Orthorhombic YAg4In from first principles

This crystal was modelled from YCu4Ga (Cmmm; itself a constructed crystal) by replacing Cu by Zn, then replacing Ga by In, then replacing Zn by Ag.

Structure relaxed by r2SCAN in the program VASP. Relaxed separately: PBEsol (VASP) and the machine-learned potential PET-OMat-S.

Computing times, on virtual CPUs of a shared Intel Xeon server
Method | k-points | One run
r2SCAN (VASP) | 8×8×8 | 4.1 min on 8 CPUs
PBEsol (VASP) | 8×8×8 | 2.9 min on 1 CPU
rMS-RPBEl (VASP) | 8×8×8 | 7.6 min on 4 CPUs
PET-OMat-S | n/a | under 1 s on 1 CPU
One run is the wall time to compute the 6-atom cell from scratch, at fixed geometry with those k-points, plus any analysis of its bands, orbitals and charges, which differs between methods.

A machine-learned potential finds that this structure, once disturbed, distorts and gains at least 49 meV per atom. The density of states is a broadened average over interpolated bands, and can be 20% or more from the value at the Fermi level itself.

Orthorhombic, Cmmm (No. 65), with a = 5.516 Å, b = 9.655 Å, c = 4.708 Å
Ag 4f (1/4, 1/4, 1/2), 4i (0, 0.329, 0)
In 2c (0, 1/2, 1/2)
Y 2a (0, 0, 0)

Method | Formation energy (eV/atom) | Volume per atom (Å³) | Bulk modulus (GPa) | Density of states at E_F (states/eV per atom)
r2SCAN | −0.201 | 20.89 | n/a | 0.43
PBEsol | −0.204 | 20.23 | n/a | 0.46
PET-OMat-S | −0.177 | 21.47 | 74 | n/a

It has no band gap in r2SCAN, and the states at the Fermi level are mainly Y d, Ag p and Ag d.

At 0 K, PET-OMat-S finds it unstable, with imaginary vibration at the zone centre (down to 59i cm⁻¹).